Relaxed surfaces of Rh3NiFe8 (P4/mmm)

Miller indices refer to the conventional cell with roughly a = 4.2 Å, c = 8.8 Å. A slab's termination, or an adsorbate's site, needn't be the most stable one. Unless it was free, the lattice is the bulk crystal's, which may come from another functional.

A (100) slab (24 Fe, 3 Ni and 9 Rh atoms, net moment 83.7 μB), relaxed in r2SCAN with the first 12 atoms held:
36
Lattice="4.1435 0 0 0 8.816 0 0 0 24.6987" pbc="T T F"
Rh 0 0 11.313
Fe 2.072 1.487 11.313
Rh 0 2.94 11.313
Fe 2.072 4.408 11.313
Rh 0 5.876 11.313
Fe 2.072 7.329 11.313
Ni 2.072 0 13.385
Fe 0 1.487 13.385
Fe 2.072 2.923 13.385
Fe 0 4.408 13.385
Fe 2.072 5.893 13.385
Fe 0 7.329 13.385
Fe 2.072 1.475 7.158
Rh 0 2.939 7.234
Fe 2.072 4.408 7.168
Rh 0 5.877 7.234
Fe 2.072 7.341 7.158
Rh 0 0 7.275
Fe 0 1.476 9.217
Fe 2.072 2.921 9.239
Fe 0 4.408 9.216
Fe 2.072 5.895 9.239
Fe 0 7.34 9.217
Ni 2.072 0 9.287
Rh 0 0 15.442
Fe 2.072 4.408 15.436
Fe 2.072 1.49 15.455
Rh 0 2.936 15.477
Rh 0 5.88 15.477
Fe 2.072 7.326 15.455
Ni 2.072 0 17.327
Fe 2.072 2.916 17.457
Fe 2.072 5.9 17.457
Fe 0 1.437 17.574
Fe 0 4.408 17.557
Fe 0 7.379 17.574

A (113) slab (40 Fe, 5 Ni and 15 Rh atoms, net moment 139.2 μB), relaxed in r2SCAN:
60
Lattice="5.8598 0 0 2.9299 12.4491 0 0 0 22.6637" pbc="T T F"
Fe 1.442 4.158 7.146
Fe 4.418 4.158 7.146
Rh 2.93 2.084 7.238
Fe 4.339 8.261 7.163
Fe 7.381 8.261 7.163
Fe 5.86 10.335 7.233
Rh 2.93 10.368 7.226
Fe 4.457 12.423 7.171
Fe 7.263 12.423 7.171
Fe 5.86 2.1 7.295
Rh 5.86 6.215 7.283
Ni 2.93 6.207 7.402
Fe 2.93 0.001 9.244
Rh 5.86 0.031 9.233
Fe 1.476 2.085 9.235
Fe 4.383 2.085 9.235
Rh 5.86 8.339 9.248
Fe 4.379 10.39 9.244
Fe 7.341 10.39 9.244
Ni 5.86 4.133 9.274
Rh 2.93 4.173 9.264
Fe 4.42 6.254 9.281
Fe 7.299 6.254 9.281
Fe 2.93 8.302 9.259
Fe 1.461 0.018 11.308
Fe 4.399 0.018 11.308
Ni 2.93 2.106 11.332
Rh 5.86 2.106 11.332
Fe 5.86 6.243 11.341
Rh 2.93 6.253 11.344
Fe 4.395 8.33 11.332
Fe 7.325 8.33 11.332
Fe 2.93 10.418 11.322
Rh 5.86 10.408 11.32
Fe 1.461 4.194 11.355
Fe 4.399 4.194 11.355
Rh 2.93 0.039 13.4
Ni 5.86 0.079 13.39
Fe 1.476 2.127 13.429
Fe 4.383 2.127 13.429
Fe 2.93 4.21 13.42
Rh 5.86 4.181 13.431
Fe 4.411 6.271 13.42
Fe 7.308 6.271 13.42
Rh 2.93 8.322 13.415
Fe 5.86 8.359 13.405
Fe 4.369 10.407 13.383
Fe 7.35 10.407 13.383
Ni 5.86 10.454 15.262
Rh 2.93 2.128 15.426
Fe 5.86 2.112 15.369
Fe 2.93 6.326 15.43
Rh 5.86 6.293 15.438
Rh 2.93 10.446 15.381
Fe 1.442 0.054 15.517
Fe 4.418 0.054 15.517
Fe 1.527 4.238 15.492
Fe 4.333 4.238 15.492
Fe 4.451 8.4 15.501
Fe 7.269 8.4 15.501

A (001) slab (16 Fe, 2 Ni and 6 Rh atoms, net moment 56 μB), relaxed in r2SCAN with the first 12 atoms held:
24
Lattice="4.1435 0 0 0 4.1435 0 0 0 30.4855" pbc="T T F"
Fe 2.072 0 11.578
Fe 0 2.072 11.578
Rh 0 0 13.046
Fe 2.072 2.072 13.063
Fe 2.072 0 14.499
Fe 0 2.072 14.499
Rh 0 0 15.986
Ni 2.072 2.072 15.986
Fe 2.072 0 17.473
Fe 0 2.072 17.473
Rh 0 0 18.926
Fe 2.072 2.072 18.909
Rh 0 0 7.253
Ni 2.072 2.072 7.363
Fe 2.072 0 8.61
Fe 0 2.072 8.61
Rh 0 0 10.127
Fe 2.072 2.072 10.129
Fe 2.072 0 20.383
Fe 0 2.072 20.383
Rh 0 0 21.899
Fe 2.072 2.072 21.884
Fe 2.072 0 23.256
Fe 0 2.072 23.256

A (112) slab (40 Fe, 5 Ni and 15 Rh atoms, net moment 139.9 μB), relaxed in r2SCAN with the first 24 atoms held:
60
Lattice="5.8598 0 0 0 10.5858 0 0 0 26.1421" pbc="T T F"
Ni 0 5.72 10.83
Rh 2.93 5.72 10.83
Fe 1.465 3.671 11.227
Fe 4.395 3.671 11.227
Rh 0 1.65 11.643
Fe 2.93 1.664 11.652
Fe 1.465 10.202 12.05
Fe 4.395 10.202 12.05
Fe 0 8.155 12.448
Rh 2.93 8.168 12.457
Fe 1.465 6.147 12.873
Fe 4.395 6.147 12.873
Rh 0 4.098 13.27
Ni 2.93 4.098 13.27
Fe 1.465 2.049 13.667
Fe 4.395 2.049 13.667
Fe 0 0.042 14.092
Rh 2.93 0.028 14.083
Fe 1.465 8.58 14.49
Fe 4.395 8.58 14.49
Rh 0 6.547 14.897
Fe 2.93 6.533 14.888
Fe 1.465 4.526 15.313
Fe 4.395 4.526 15.313
Fe 1.338 2.816 7.296
Fe 4.521 2.816 7.296
Rh 2.93 0.824 7.642
Fe 0 0.815 7.662
Fe 1.526 9.332 7.973
Fe 4.333 9.332 7.973
Rh 0 7.365 8.478
Ni 2.93 7.369 8.595
Fe 1.44 5.32 8.694
Fe 4.42 5.32 8.694
Fe 0 3.304 9.221
Rh 2.93 3.339 9.164
Fe 1.491 1.248 9.622
Fe 4.369 1.248 9.622
Rh 0 9.817 10
Fe 2.93 9.778 10.021
Fe 1.441 7.771 10.431
Fe 4.419 7.771 10.431
Ni 0 2.524 15.709
Rh 2.93 2.48 15.721
Fe 1.437 0.43 16.108
Fe 4.423 0.43 16.108
Rh 0 8.952 16.521
Fe 2.93 9.015 16.505
Fe 1.508 6.926 16.934
Fe 4.352 6.926 16.934
Rh 2.93 4.841 17.339
Fe 0 4.921 17.314
Fe 1.432 2.877 17.809
Fe 4.428 2.877 17.809
Ni 2.93 0.815 17.941
Rh 0 0.829 18.062
Fe 1.505 9.421 18.544
Fe 4.355 9.421 18.544
Fe 0 7.273 18.769
Rh 2.93 7.46 18.88

A (103) slab (40 Fe, 5 Ni and 15 Rh atoms, net moment 140.2 μB), relaxed in r2SCAN with the first 24 atoms held:
60
Lattice="4.1435 0 0 0 15.2394 0 0 0 25.1547" pbc="T T F"
Ni 2.072 0.03 10.78
Fe 2.072 2.58 10.794
Fe 2.072 5.101 10.767
Fe 2.072 7.65 10.78
Fe 2.072 10.199 10.792
Fe 2.072 12.72 10.766
Fe 0 0.89 11.992
Rh 0 3.421 11.979
Fe 0 5.96 11.978
Rh 0 8.5 11.977
Fe 0 11.03 11.964
Rh 0 13.58 11.978
Fe 2.072 1.722 13.164
Fe 2.072 4.27 13.177
Fe 2.072 6.819 13.189
Fe 2.072 9.34 13.163
Ni 2.072 11.89 13.177
Fe 2.072 14.44 13.191
Rh 0 0.041 14.376
Fe 0 2.58 14.375
Rh 0 5.12 14.374
Fe 0 7.65 14.361
Rh 0 10.2 14.375
Fe 0 12.75 14.389
Fe 0 2.507 7.246
Fe 0 7.568 7.205
Fe 0 12.651 7.208
Rh 0 5.04 7.311
Rh 0 10.078 7.287
Rh 0 15.159 7.303
Fe 2.072 0.888 8.286
Fe 2.072 5.948 8.293
Fe 2.072 8.482 8.346
Fe 2.072 11.031 8.327
Ni 2.072 3.328 8.402
Fe 2.072 13.557 8.371
Rh 0 1.728 9.599
Fe 0 4.277 9.578
Rh 0 6.812 9.581
Fe 0 9.343 9.577
Rh 0 11.891 9.573
Fe 0 14.415 9.565
Fe 2.072 6.012 15.51
Ni 2.072 8.543 15.54
Fe 2.072 0.921 15.561
Fe 2.072 3.453 15.555
Fe 2.072 11.082 15.586
Fe 2.072 13.615 15.551
Rh 0 1.755 16.81
Rh 0 6.869 16.782
Fe 0 9.352 16.85
Rh 0 11.917 16.797
Fe 0 14.429 16.827
Fe 0 4.279 16.862
Ni 2.072 5.241 17.639
Fe 2.072 0.202 17.818
Fe 2.072 2.815 17.843
Fe 2.072 7.838 17.841
Fe 2.072 10.325 17.805
Fe 2.072 12.972 17.852

A (111) slab (32 Fe, 4 Ni and 12 Rh atoms, net moment 113 μB), relaxed in r2SCAN:
48
Lattice="5.8598 0 0 2.9299 9.2901 0 0 0 24.5352" pbc="T T F"
Fe 1.657 0.032 7.285
Fe 4.203 0.032 7.285
Rh 2.93 4.676 7.267
Fe 5.86 4.939 7.338
Fe 1.522 2.823 8.036
Fe 4.338 2.823 8.036
Rh 2.93 7.54 8.043
Ni 5.86 7.442 8.26
Fe 2.93 0.975 9.049
Rh 5.86 1.012 8.958
Fe 4.331 5.634 9.034
Fe 7.389 5.634 9.034
Rh 5.86 3.757 9.908
Fe 4.337 8.381 9.931
Fe 7.382 8.381 9.931
Fe 2.93 3.715 9.963
Fe 1.445 1.887 10.88
Fe 4.414 1.887 10.88
Rh 5.86 6.532 10.894
Ni 2.93 6.487 10.976
Rh 2.93 0.025 11.782
Fe 5.86 0.014 11.796
Fe 1.462 4.632 11.789
Fe 4.398 4.632 11.789
Fe 5.86 2.808 12.739
Fe 4.392 7.48 12.747
Fe 7.327 7.48 12.747
Rh 2.93 2.796 12.753
Rh 2.93 5.58 13.641
Ni 5.86 5.625 13.56
Fe 1.445 0.935 13.655
Fe 4.414 0.935 13.655
Fe 1.407 3.731 14.604
Fe 4.452 3.731 14.604
Rh 2.93 8.355 14.627
Fe 5.86 8.397 14.572
Fe 2.93 1.847 15.486
Fe 4.459 6.478 15.501
Fe 7.261 6.478 15.501
Rh 5.86 1.81 15.578
Ni 2.93 4.67 16.276
Rh 5.86 4.573 16.493
Fe 4.452 9.289 16.5
Fe 7.268 9.289 16.5
Fe 1.657 2.79 17.25
Fe 4.203 2.79 17.25
Fe 2.93 7.173 17.197
Rh 5.86 7.436 17.268

A (110) slab (32 Fe, 4 Ni and 12 Rh atoms, net moment 112.7 μB), relaxed in r2SCAN with the first 24 atoms held:
48
Lattice="5.8598 0 0 0 8.816 0 0 0 24.5946" pbc="T T F"
Fe 1.465 1.487 10.1
Fe 4.395 1.487 10.1
Fe 1.465 4.408 10.1
Fe 4.395 4.408 10.1
Fe 1.465 7.329 10.1
Fe 4.395 7.329 10.1
Rh 0 0 11.565
Ni 2.93 0 11.565
Rh 0 2.94 11.565
Fe 2.93 2.923 11.565
Rh 0 5.876 11.565
Fe 2.93 5.893 11.565
Fe 1.465 1.487 13.03
Fe 4.395 1.487 13.03
Fe 1.465 4.408 13.03
Fe 4.395 4.408 13.03
Fe 1.465 7.329 13.03
Fe 4.395 7.329 13.03
Ni 0 0 14.495
Rh 2.93 0 14.495
Fe 0 2.923 14.495
Rh 2.93 2.94 14.495
Fe 0 5.893 14.495
Rh 2.93 5.876 14.495
Fe 1.264 4.408 7.218
Fe 4.596 4.408 7.218
Fe 1.262 1.53 7.26
Fe 4.598 1.53 7.26
Fe 1.262 7.286 7.26
Fe 4.598 7.286 7.26
Rh 2.93 0 8.58
Rh 2.93 2.952 8.572
Rh 2.93 5.864 8.572
Ni 0 0 8.711
Fe 0 2.951 8.691
Fe 0 5.865 8.691
Fe 1.424 1.481 15.999
Fe 4.436 1.481 15.999
Fe 1.468 4.408 16.005
Fe 4.391 4.408 16.005
Fe 1.424 7.335 15.999
Fe 4.436 7.335 15.999
Ni 2.93 0 17.198
Rh 0 0 17.367
Fe 2.93 2.751 17.373
Rh 0 2.974 17.37
Rh 0 5.842 17.37
Fe 2.93 6.065 17.373

A (201) slab (48 Fe, 6 Ni and 18 Rh atoms, net moment 168.5 μB), relaxed in r2SCAN with the first 26 atoms held:
72
Lattice="4.1435 0 0 0 18.1123 0 0 0 26.4408" pbc="T T F"
Fe 2.072 0.499 11.204
Fe 0 9.555 11.204
Rh 0 1.914 11.536
Fe 2.072 10.954 11.532
Fe 2.072 3.343 11.872
Fe 0 12.399 11.872
Rh 0 4.773 12.208
Fe 2.072 13.845 12.212
Fe 2.072 6.187 12.54
Fe 0 15.243 12.54
Rh 0 7.634 12.88
Ni 2.072 16.691 12.88
Fe 0 0.025 13.22
Fe 2.072 9.081 13.22
Fe 2.072 1.424 13.549
Rh 0 10.496 13.553
Fe 0 2.869 13.889
Fe 2.072 11.925 13.889
Fe 2.072 4.315 14.228
Rh 0 13.355 14.225
Fe 0 5.713 14.557
Fe 2.072 14.769 14.557
Ni 2.072 7.16 14.897
Rh 0 16.217 14.897
Fe 0 8.608 15.237
Fe 2.072 17.664 15.237
Fe 2.072 1.391 7.375
Rh 0 2.837 7.607
Fe 2.072 12.041 7.733
Fe 2.072 4.293 7.863
Fe 0 13.499 7.866
Rh 0 5.705 8.244
Fe 2.072 14.829 8.275
Fe 2.072 7.136 8.506
Fe 0 16.278 8.45
Rh 0 8.556 8.947
Ni 2.072 17.618 8.972
Fe 0 0.883 9.067
Fe 2.072 9.969 9.191
Fe 2.072 2.356 9.535
Rh 0 11.442 9.451
Fe 0 3.815 9.841
Fe 2.072 12.87 9.908
Fe 2.072 5.26 10.195
Rh 0 14.334 10.193
Fe 0 6.676 10.505
Fe 2.072 15.718 10.539
Ni 2.072 8.096 10.903
Rh 0 17.165 10.876
Rh 0 0.966 15.578
Fe 2.072 10.017 15.583
Fe 2.072 2.388 15.889
Fe 0 11.445 15.921
Fe 2.072 12.892 16.228
Rh 0 3.807 16.252
Fe 2.072 5.223 16.522
Fe 0 14.322 16.598
Rh 0 6.678 16.877
Ni 2.072 15.804 16.898
Fe 0 17.218 17.291
Fe 2.072 8.179 17.372
Fe 2.072 0.5 17.548
Rh 0 9.512 17.591
Fe 2.072 10.965 17.922
Fe 0 1.91 17.954
Fe 2.072 3.362 18.201
Rh 0 12.379 18.179
Fe 2.072 13.847 18.481
Fe 0 4.731 18.617
Ni 2.072 6.165 18.668
Rh 0 15.239 18.793
Fe 0 7.438 19.189
